Relaxed structures: I4/mmm In(110) on Pnma Ni2Ge(101)

6 cells of In(110) on 2 of Ni2Ge(101), with [3-31] along [010]; the film is strained by +4.7% and −4.3% in the plane and +0.2% along its normal. The learned potential PET-MAD placed the film on the substrate, for up to three pairs of terminations. DFT then relaxed up to 6 Å on each side of the interface, with the rest of the substrate held and the rest of the film rigid, and the same atoms of each slab alone.

The interface (24 Ge, 30 In and 48 Ni atoms), relaxed in r2SCAN+rVV10:
102
Lattice="-7.5734 0 0 -3.7867 -8.7691 0 0 0 35.84" pbc="T T F"
Ni -10.411 -6.957 6.815
Ni -6.624 -6.957 6.815
Ge -8.518 -2.883 6.764
Ge -4.731 -2.883 6.764
Ni -8.517 -8.571 7.133
Ni -4.73 -8.571 7.133
Ni -6.626 -1.687 7.193
Ni -2.839 -1.687 7.193
Ge -8.517 -5.826 7.331
Ge -4.73 -5.826 7.331
Ni -6.625 -4.272 7.367
Ni -2.838 -4.272 7.367
Ge -10.412 -8.53 8.521
Ge -6.625 -8.53 8.521
Ni -4.732 -1.528 8.939
Ni -0.945 -1.528 8.939
Ni -6.625 -6.134 9.178
Ni -2.838 -6.134 9.178
Ni -8.518 -4.26 9.154
Ni -4.731 -4.26 9.154
Ge -6.624 -2.898 9.387
Ge -2.838 -2.898 9.387
Ni -8.519 -7.909 9.78
Ni -4.732 -7.909 9.78
Ni -6.627 -0.878 10.641
Ni -2.84 -0.878 10.641
Ge -8.52 -5.867 10.855
Ge -4.733 -5.867 10.855
Ni -6.627 -4.517 11.118
Ni -2.84 -4.517 11.118
Ni -8.521 -2.608 11.193
Ni -4.734 -2.608 11.193
Ni -10.414 -7.205 11.565
Ni -6.627 -7.205 11.565
Ge -4.733 -0.194 11.84
Ge -0.947 -0.194 11.84
Ge -6.627 -2.746 12.644
Ge -2.84 -2.746 12.644
Ni -8.524 -4.527 12.901
Ni -4.737 -4.527 12.9
Ni -6.623 -0.393 13.268
Ni -2.838 -0.394 13.268
Ni -8.521 -7.168 13.359
Ni -4.74 -7.169 13.36
Ge -6.631 -5.797 13.594
Ge -2.845 -5.808 13.591
Ni -4.736 -2.125 13.897
Ni -0.947 -2.124 13.898
Ni -6.635 -3.774 14.804
Ni -2.846 -3.777 14.776
Ge -4.728 -0.053 15.015
Ge -0.948 -0.052 15.018
Ni -10.412 -7.465 15.261
Ni -6.623 -7.455 15.258
Ni -8.538 -5.439 15.323
Ni -4.74 -5.443 15.319
Ni -6.628 -1.381 15.607
Ni -2.843 -1.389 15.612
Ge -8.542 -3.144 16.071
Ge -4.728 -3.144 16.067
Ge -6.639 -5.677 16.825
Ge -2.843 -5.698 16.829
Ni -8.509 -7.341 17.005
Ni -4.744 -7.342 17.014
Ni -4.742 -1.133 17.256
Ni -0.944 -1.134 17.256
Ni -6.636 -3.041 17.562
Ni -2.853 -2.996 17.611
Ge -10.413 -8.667 17.709
Ge -6.629 -8.7 17.733
Ni -8.537 -4.816 17.919
Ni -4.726 -4.824 17.881
In -8.474 -2.314 19.46
In -4.783 -2.207 19.492
In -4.698 -7.213 19.603
In -8.564 -7.119 19.587
In -6.539 -4.659 19.763
In -2.868 -4.574 19.81
In -5.896 -0.257 21.773
In -6.611 -7.555 21.966
In -1.423 -1.555 22.188
In -3.333 -6.15 22.265
In -4.577 -3.145 22.283
In -7.78 -4.585 22.352
In -4.295 -8.304 24.433
In -8.713 -6.842 24.433
In -5.557 -5.381 24.433
In -2.402 -3.919 24.433
In -6.819 -2.458 24.433
In -3.664 -0.996 24.433
In -6.503 -7.578 26.772
In -3.347 -6.117 26.772
In -7.765 -4.655 26.772
In -4.61 -3.194 26.772
In -1.454 -1.732 26.772
In -5.872 -0.271 26.772
In -4.294 -8.305 29.111
In -8.712 -6.844 29.111
In -5.556 -5.382 29.111
In -2.4 -3.921 29.111
In -6.818 -2.459 29.111
In -3.663 -0.998 29.111

The slab of Pnma Ni2Ge(101) alone (24 Ge and 48 Ni atoms), relaxed in r2SCAN+rVV10:
72
Lattice="-7.5734 0 0 -3.7867 -8.7691 0 0 0 24" pbc="T T F"
Ge -8.518 -2.883 6.526
Ge -4.731 -2.883 6.526
Ni -10.411 -6.957 6.576
Ni -6.624 -6.957 6.576
Ni -8.517 -8.571 6.895
Ni -4.73 -8.571 6.895
Ni -6.626 -1.687 6.954
Ni -2.839 -1.687 6.954
Ge -8.517 -5.826 7.092
Ge -4.73 -5.826 7.092
Ni -6.625 -4.272 7.128
Ni -2.838 -4.272 7.128
Ge -10.412 -8.53 8.282
Ge -6.625 -8.53 8.282
Ni -4.732 -1.528 8.7
Ni -0.945 -1.528 8.7
Ni -6.625 -6.134 8.94
Ni -2.838 -6.134 8.94
Ni -8.518 -4.26 8.915
Ni -4.731 -4.26 8.915
Ge -6.624 -2.898 9.149
Ge -2.838 -2.898 9.149
Ni -8.519 -7.909 9.541
Ni -4.732 -7.909 9.541
Ni -6.627 -0.878 10.402
Ni -2.84 -0.878 10.402
Ge -8.52 -5.867 10.616
Ge -4.733 -5.867 10.616
Ni -6.627 -4.517 10.88
Ni -2.84 -4.517 10.88
Ni -8.521 -2.608 10.954
Ni -4.734 -2.608 10.954
Ni -10.414 -7.205 11.326
Ni -6.627 -7.205 11.326
Ge -4.733 -0.194 11.601
Ge -0.947 -0.194 11.601
Ge -6.627 -2.746 12.405
Ge -2.84 -2.746 12.405
Ni -8.523 -4.552 12.678
Ni -4.736 -4.552 12.678
Ni -6.622 -0.371 13.047
Ni -2.836 -0.371 13.047
Ni -8.523 -7.208 13.133
Ni -4.736 -7.208 13.133
Ge -6.631 -5.856 13.41
Ge -2.845 -5.856 13.41
Ni -4.737 -2.103 13.639
Ni -0.95 -2.103 13.639
Ni -6.635 -3.801 14.475
Ni -2.848 -3.801 14.475
Ge -4.737 -0.055 14.828
Ge -0.951 -0.055 14.828
Ni -10.418 -7.459 15.123
Ni -6.631 -7.459 15.123
Ni -8.531 -5.569 15.086
Ni -4.744 -5.569 15.086
Ni -6.631 -1.404 15.342
Ni -2.844 -1.404 15.342
Ge -8.529 -3.219 15.765
Ge -4.742 -3.219 15.765
Ni -8.523 -7.468 16.863
Ni -4.737 -7.468 16.863
Ge -6.629 -5.873 16.942
Ge -2.843 -5.873 16.942
Ni -4.738 -1.254 17.045
Ni -0.951 -1.254 17.045
Ni -6.635 -3.133 17.123
Ni -2.848 -3.133 17.123
Ni -8.523 -4.774 17.472
Ni -4.737 -4.774 17.472
Ge -6.631 -0.048 17.46
Ge -2.845 -0.048 17.46

The strained slab of I4/mmm In(110) alone (30 In atoms), relaxed in r2SCAN+rVV10:
30
Lattice="-7.5734 0 0 -3.7867 -8.7691 0 0 0 22.4" pbc="T T F"
In -4.349 -8.079 6.625
In -8.755 -6.616 6.626
In -5.607 -5.154 6.625
In -2.448 -3.696 6.625
In -6.865 -2.229 6.625
In -3.715 -0.774 6.624
In -6.539 -7.383 8.968
In -3.382 -5.922 8.964
In -7.798 -4.456 8.967
In -4.643 -2.999 8.967
In -1.49 -1.536 8.965
In -5.908 -0.074 8.966
In -4.3 -8.178 11.198
In -8.718 -6.717 11.198
In -5.563 -5.255 11.198
In -2.407 -3.794 11.198
In -6.825 -2.332 11.198
In -3.669 -0.871 11.198
In -6.508 -7.453 13.537
In -3.353 -5.991 13.537
In -7.77 -4.53 13.537
In -4.615 -3.068 13.537
In -1.459 -1.607 13.537
In -5.877 -0.145 13.537
In -4.299 -8.18 15.876
In -8.717 -6.718 15.876
In -5.561 -5.256 15.876
In -2.406 -3.795 15.876
In -6.824 -2.333 15.876
In -3.668 -0.872 15.876

The interface (24 Ge, 30 In and 48 Ni atoms), relaxed in r2SCAN+rVV10:
102
Lattice="-7.5734 0 0 -3.7867 -8.7691 0 0 0 35.84" pbc="T T F"
Ge -6.623 -5.621 6.636
Ge -2.836 -5.621 6.636
Ni -8.517 -7.31 7.042
Ni -4.731 -7.31 7.042
Ge -10.409 -8.739 7.178
Ge -6.622 -8.739 7.178
Ni -4.728 -1.236 7.32
Ni -0.941 -1.236 7.32
Ni -6.624 -3.3 7.376
Ni -2.837 -3.3 7.376
Ni -8.517 -5.015 7.855
Ni -4.73 -5.015 7.855
Ni -10.413 -6.807 8.734
Ni -6.627 -6.807 8.734
Ge -8.519 -2.932 8.864
Ge -4.732 -2.932 8.864
Ni -6.625 -1.508 9.108
Ni -2.838 -1.508 9.108
Ni -8.521 -8.448 9.274
Ni -4.734 -8.448 9.274
Ni -6.624 -4.344 9.666
Ni -2.838 -4.344 9.666
Ge -8.52 -6.079 9.927
Ge -4.733 -6.079 9.927
Ge -10.414 -8.585 10.699
Ge -6.627 -8.585 10.699
Ni -4.734 -1.591 10.955
Ni -0.947 -1.591 10.955
Ni -6.627 -6.217 11.394
Ni -2.84 -6.217 11.394
Ni -8.519 -4.248 11.418
Ni -4.732 -4.248 11.418
Ge -6.626 -2.886 11.614
Ge -2.839 -2.886 11.614
Ni -8.52 -7.929 11.902
Ni -4.733 -7.929 11.902
Ni -6.627 -0.865 12.827
Ni -2.84 -0.865 12.827
Ge -8.52 -5.892 13.118
Ge -4.727 -5.895 13.121
Ni -6.623 -4.517 13.329
Ni -2.841 -4.51 13.307
Ni -8.523 -2.562 13.372
Ni -4.733 -2.558 13.372
Ni -10.411 -7.152 13.829
Ni -6.628 -7.165 13.806
Ge -4.737 -0.166 14.033
Ge -0.944 -0.173 14.034
Ge -2.841 -2.751 14.826
Ge -6.629 -2.728 14.81
Ni -8.54 -4.549 15.124
Ni -4.706 -4.542 15.127
Ni -2.843 -0.352 15.457
Ni -6.626 -0.318 15.48
Ni -8.508 -7.172 15.61
Ni -4.741 -7.178 15.603
Ge -6.624 -5.832 15.924
Ge -2.84 -5.898 16.011
Ni -4.738 -2.073 15.971
Ni -0.944 -2.074 15.972
Ni -2.834 -3.787 16.919
Ni -6.606 -3.749 16.91
Ge -4.73 -0.086 17.217
Ge -0.926 -0.093 17.217
Ni -6.603 -7.513 17.593
Ni -8.46 -5.457 17.603
Ni -4.777 -5.475 17.587
Ni -6.62 -1.433 17.72
Ni -2.839 -1.424 17.728
Ni -10.403 -7.51 17.784
Ge -8.518 -3.024 18.165
Ge -4.702 -2.999 18.182
In -2.837 -5.184 19.343
In -6.582 -4.763 19.467
In -8.237 -7.303 19.615
In -4.921 -7.358 19.661
In -2.564 -1.878 20.239
In -6.446 -0.942 20.165
In -7.666 -3.172 21.998
In -3.112 -4.534 22.19
In -9.294 -7.404 22.339
In -6.197 -5.923 22.26
In -1.071 -0.07 22.306
In -4.505 -1.674 22.424
In -7.202 -8.175 24.557
In -4.047 -6.713 24.557
In -8.465 -5.252 24.557
In -5.309 -3.79 24.557
In -2.154 -2.329 24.557
In -6.571 -0.867 24.557
In -9.41 -7.449 26.896
In -6.255 -5.988 26.896
In -3.099 -4.526 26.896
In -7.517 -3.065 26.896
In -4.361 -1.603 26.896
In -1.206 -0.142 26.896
In -7.201 -8.176 29.235
In -4.046 -6.714 29.235
In -8.463 -5.253 29.235
In -5.308 -3.791 29.235
In -2.152 -2.33 29.235
In -6.57 -0.868 29.235

The slab of Pnma Ni2Ge(101) alone (24 Ge and 48 Ni atoms), relaxed in r2SCAN+rVV10:
72
Lattice="-7.5734 0 0 -3.7867 -8.7691 0 0 0 25.6" pbc="T T F"
Ge -6.623 -5.621 7.07
Ge -2.836 -5.621 7.07
Ni -8.517 -7.31 7.476
Ni -4.731 -7.31 7.476
Ge -10.409 -8.739 7.612
Ge -6.622 -8.739 7.612
Ni -6.624 -3.3 7.809
Ni -2.837 -3.3 7.809
Ni -4.728 -1.236 7.754
Ni -0.941 -1.236 7.754
Ni -8.517 -5.015 8.288
Ni -4.73 -5.015 8.288
Ni -10.413 -6.807 9.167
Ni -6.627 -6.807 9.167
Ge -8.519 -2.932 9.297
Ge -4.732 -2.932 9.297
Ni -6.625 -1.508 9.541
Ni -2.838 -1.508 9.541
Ni -8.521 -8.448 9.708
Ni -4.734 -8.448 9.708
Ni -6.624 -4.344 10.1
Ni -2.838 -4.344 10.1
Ge -8.52 -6.079 10.361
Ge -4.733 -6.079 10.361
Ge -10.414 -8.585 11.133
Ge -6.627 -8.585 11.133
Ni -4.734 -1.591 11.389
Ni -0.947 -1.591 11.389
Ni -6.627 -6.217 11.828
Ni -2.84 -6.217 11.828
Ni -8.519 -4.248 11.852
Ni -4.732 -4.248 11.852
Ge -6.626 -2.886 12.048
Ge -2.839 -2.886 12.048
Ni -8.52 -7.929 12.335
Ni -4.733 -7.929 12.335
Ni -6.627 -0.865 13.26
Ni -2.84 -0.865 13.26
Ge -8.515 -5.903 13.553
Ge -4.728 -5.903 13.553
Ni -6.625 -4.521 13.747
Ni -2.838 -4.521 13.747
Ni -8.522 -2.55 13.787
Ni -4.736 -2.55 13.787
Ni -10.409 -7.155 14.284
Ni -6.622 -7.155 14.284
Ge -4.734 -0.186 14.476
Ge -0.947 -0.186 14.476
Ge -6.629 -2.728 15.237
Ge -2.843 -2.728 15.237
Ni -8.522 -4.488 15.492
Ni -4.735 -4.488 15.492
Ni -6.627 -0.382 15.914
Ni -2.84 -0.382 15.914
Ni -8.518 -7.355 16.148
Ni -4.732 -7.354 16.148
Ge -6.627 -5.897 16.372
Ge -2.841 -5.897 16.372
Ni -4.737 -1.982 16.43
Ni -0.95 -1.983 16.43
Ni -6.632 -3.781 17.287
Ni -2.845 -3.781 17.287
Ni -8.522 -5.483 17.813
Ni -4.735 -5.483 17.813
Ni -10.421 -7.603 17.909
Ni -6.634 -7.603 17.909
Ge -4.744 -0.098 18.077
Ge -0.957 -0.098 18.076
Ni -6.642 -1.509 18.15
Ni -2.855 -1.509 18.15
Ge -8.526 -3.202 18.506
Ge -4.739 -3.202 18.506
